Relaxed crystal structures

Ba2NiAlN3 (Cmcm), relaxed in r2SCAN:
{"group": "Cmcm", "cell": {"a": 7.025, "b": 12.319, "c": 5.935}, "sites": [["Ba", "8g", 0.2437, 0.379, 0.25], ["Ni", "4c", 0, 0.6471, 0.25], ["Al", "4c", 0, 0.0878, 0.25], ["N", "4a", 0, 0, 0], ["N", "8g", 0.2478, 0.6525, 0.25]]}

Ba2NiAlN3 (P-1), relaxed in r2SCAN:
{"group": "P-1", "cell": {"a": 4.915, "b": 5.786, "c": 10.11, "alpha": 88.26, "beta": 79.12, "gamma": 82.74}, "sites": [["Ba", "2i", 0.2126, 0.4798, 0.2014], ["Ba", "2i", 0.2536, 0.9913, 0.6528], ["Ni", "1a", 0, 0, 0], ["Ni", "1d", 0.5, 0, 0], ["Al", "2i", 0.2505, 0.5085, 0.5008], ["N", "2i", 0.067, 0.2691, 0.4534], ["N", "2i", 0.2036, 0.9854, 0.1244], ["N", "2i", 0.4442, 0.4495, 0.6433]]}

Ba2NiAlN3 (Pca21), relaxed in r2SCAN:
{"group": "Pca2_1", "cell": {"a": 5.923, "b": 15.058, "c": 5.592}, "sites": [["Ba", "4a", 0.9637, 0.1646, 0.25], ["Ba", "4a", 0.9964, 0.4114, 0.2537], ["Ni", "4a", 0.479, 0.2867, 0.2527], ["Al", "4a", 0.4066, 0.0436, 0.255], ["N", "4a", 0.3608, 0.0128, 0.5842], ["N", "4a", 0.4557, 0.1715, 0.2512], ["N", "4a", 0.4976, 0.4016, 0.2538]]}

Ba2NiAlN3 (P21/c), relaxed in r2SCAN:
{"group": "P2_1/c", "cell": {"a": 14.991, "b": 5.765, "c": 5.957, "beta": 94.41}, "sites": [["Ba", "4e", 0.1567, 0.5325, 0.1763], ["Ba", "4e", 0.4101, 0.5017, 0.2342], ["Ni", "4e", 0.2899, 0.01, 0.2126], ["Al", "4e", 0.049, 0.0827, 0.1645], ["N", "4e", 0.0177, 0.1944, 0.87], ["N", "4e", 0.1739, 0.0227, 0.2006], ["N", "4e", 0.4055, 0.0006, 0.2292]]}

Ba2NiAlN3 (C2/m), relaxed in r2SCAN:
{"group": "C2/m", "cell": {"a": 13.623, "b": 5.664, "c": 6.395, "beta": 101.2}, "sites": [["Ba", "4i", 0.5572, 0, 0.2635], ["Ba", "4i", 0.8398, 0, 0.4159], ["Ni", "4i", 0.2702, 0, 0.0297], ["Al", "4i", 0.0944, 0, 0.0554], ["N", "4i", -0.0083, 0, 0.2169], ["N", "8j", 0.1906, 0.2414, 0.1429]]}

Ba2NiAlN3 (P21/c), relaxed in r2SCAN:
{"group": "P2_1/c", "cell": {"a": 30.017, "b": 5.764, "c": 5.956, "beta": 94.37}, "sites": [["Ba", "4e", 0.065, 0.4699, 0.0312], ["Ba", "4e", 0.2225, 0.5318, 0.3853], ["Ba", "4e", 0.3493, 0.5012, 0.4432], ["Ba", "4e", 0.4383, 0.0005, 0.4764], ["Ni", "2a", 0, 0, 0], ["Ni", "2b", 0.5, 0, 0], ["Ni", "4e", 0.2888, 0.0096, 0.4214], ["Al", "4e", 0.1198, 0.9177, 0.0437], ["Al", "4e", 0.1684, 0.0825, 0.3738], ["N", "4e", 0.0575, 0.9784, 0.0075], ["N", "4e", 0.1351, 0.8056, 0.3384], ["N", "4e", 0.153, 0.1945, 0.0792], ["N", "4e", 0.2309, 0.0222, 0.4096], ["N", "4e", 0.3465, 0.0006, 0.4383], ["N", "4e", 0.4419, 0.5, 0.4775]]}

Ba2NiAlN3 (Pmc21), relaxed in r2SCAN:
{"group": "Pmc2_1", "cell": {"a": 39.718, "b": 5.697, "c": 5.521}, "sites": [["Al", "2a", 0, 0.1662, 0.28], ["N", "2a", 0, 0.1608, 0.6591], ["Al", "4c", 0.0381, 0.6691, 0.2782], ["N", "4c", 0.0394, 0.6551, 0.655], ["Al", "4c", 0.0748, 0.1537, 0.2962], ["N", "4c", 0.0716, 0.141, 0.6396], ["N", "4c", 0.124, 0.231, 0.2609], ["Ba", "4c", 0.1279, 0.7266, 0.2655], ["Ni", "4c", 0.1682, 0.2334, 0.2674], ["N", "4c", 0.212, 0.2454, 0.2708], ["Ba", "4c", 0.2181, 0.7478, 0.2703], ["Ba", "4c", 0.2859, 0.2492, 0.2707], ["N", "4c", 0.291, 0.7494, 0.2708], ["Ni", "4c", 0.3347, 0.7497, 0.2709], ["N", "4c", 0.3785, 0.7498, 0.2709], ["Ba", "4c", 0.3831, 0.25, 0.2709], ["Ba", "4c", 0.4516, 0.7499, 0.271], ["N", "4c", 0.4563, 0.2501, 0.271], ["Ni", "2b", 0.5, 0.2499, 0.271]]}

Ba2NiAlN3 (Pbca), relaxed in r2SCAN:
{"group": "Pbca", "cell": {"a": 29.894, "b": 5.765, "c": 5.957}, "sites": [["Ba", "8c", 0.0784, 0.5325, 0.1459], ["Ba", "8c", 0.2051, 0.5017, 0.1548], ["Ni", "8c", 0.1449, 0.01, 0.1563], ["Al", "8c", 0.0245, 0.0827, 0.1551], ["N", "8c", 0.0089, 0.1944, 0.8665], ["N", "8c", 0.0869, 0.0227, 0.1669], ["N", "8c", 0.2027, 0.0007, 0.151]]}

Ba2NiAlN3 (P21/c), relaxed in r2SCAN+rVV10:
{"group": "P2_1/c", "cell": {"a": 14.945, "b": 5.738, "c": 5.93, "beta": 94.47}, "sites": [["Ba", "4e", 0.1572, 0.5315, 0.1781], ["Ba", "4e", 0.4099, 0.5018, 0.234], ["Ni", "4e", 0.2903, 0.0098, 0.2131], ["Al", "4e", 0.0489, 0.0811, 0.1661], ["N", "4e", 0.0175, 0.197, 0.8725], ["N", "4e", 0.1741, 0.022, 0.2016], ["N", "4e", 0.4061, 0.0007, 0.2293]]}

Ba2NiAlN3 (Pca21), relaxed in r2SCAN+rVV10:
{"group": "Pca2_1", "cell": {"a": 5.894, "b": 14.999, "c": 5.576}, "sites": [["Ba", "4a", 0.9627, 0.1647, 0.25], ["Ba", "4a", 0.9961, 0.4113, 0.2536], ["Ni", "4a", 0.4786, 0.2871, 0.2526], ["Al", "4a", 0.407, 0.0437, 0.254], ["N", "4a", 0.3599, 0.0124, 0.5824], ["N", "4a", 0.4554, 0.1717, 0.2509], ["N", "4a", 0.4975, 0.4023, 0.2537]]}

Ba2NiAlN3 (P-1), relaxed in r2SCAN:
{"group": "P-1", "cell": {"a": 5.394, "b": 7.129, "c": 21.152, "alpha": 80.33, "beta": 88.61, "gamma": 87.44}, "sites": [["Ba", "2i", 0.0446, 0.2174, 0.1327], ["Ba", "2i", 0.2195, 0.2505, 0.7503], ["Ba", "2i", 0.2493, 0.1869, 0.4934], ["Ba", "2i", 0.2482, 0.8153, 0.6713], ["Ba", "2i", 0.258, 0.7004, 0.3926], ["Ba", "2i", 0.4158, 0.6628, 0.125], ["Ni", "2i", 0.2449, 0.5792, 0.5664], ["Ni", "2i", 0.2626, 0.45, 0.2594], ["Ni", "2i", 0.2641, 0.957, 0.2565], ["Al", "2i", 0.0604, 0.1384, 0.9544], ["Al", "2i", 0.25, 0.4999, 0.9974], ["Al", "2i", 0.4482, 0.9077, 0.9528], ["N", "2i", 0.0057, 0.3967, 0.9516], ["N", "2i", 0.2401, 0.3495, 0.6068], ["N", "2i", 0.2475, 0.1701, 0.6275], ["N", "2i", 0.2482, 0.9863, 0.0269], ["N", "2i", 0.2555, 0.0579, 0.89], ["N", "2i", 0.2525, 0.2034, 0.2594], ["N", "2i", 0.2498, 0.814, 0.5304], ["N", "2i", 0.2765, 0.702, 0.2561], ["N", "2i", 0.4993, 0.6515, 0.9518]]}
